Relaxed point defects in RhIn3 (P42/mnm)

Each is one defect in a periodic cell, named by the atoms that it adds and removes. Nearby atoms may have rearranged, and its site needn't be the most stable one. Unless it was free, the lattice is the bulk crystal's, which may come from another functional.

One interstitial H atom (HIn24Rh8), relaxed in r2SCAN with the lattice free:
33
Lattice="-7.0334 -7.0334 0 -7.0483 7.0483 0 7.0408 -0.0075 -7.1401" pbc="T T T"
Rh 2.392 -4.614 -7.115
In -0.067 -3.588 -7.115
Rh -2.486 -2.443 -7.115
Rh 4.59 -2.415 -7.115
In -3.63 -0.025 -7.115
H -0.033 0.01 -7.115
In 3.564 0.044 -7.115
Rh 2.42 2.462 -7.115
In 0.001 3.607 -7.115
In 2.43 -2.454 -5.388
In -1.085 -1.042 -5.35
In 1.018 1.061 -5.35
In -2.496 2.473 -5.388
In -2.502 -4.555 -5.318
In -4.598 -2.459 -5.318
In -6.023 1.068 -5.287
In -1.092 5.999 -5.287
Rh 1.052 -1.076 -3.583
Rh -1.119 1.095 -3.583
In -0.03 -3.511 -3.545
Rh -5.989 -1.068 -3.508
In -3.554 0.013 -3.545
In 3.487 0.006 -3.545
Rh -8.159 1.102 -3.508
In -0.037 3.53 -3.545
In -6.015 -5.973 -1.803
In -1.085 -1.042 -1.803
In -2.509 2.485 -1.773
In -4.606 4.582 -1.773
In -4.611 -2.446 -1.703
In -8.126 -1.035 -1.741
In -6.023 1.068 -1.741
In -9.537 2.48 -1.703
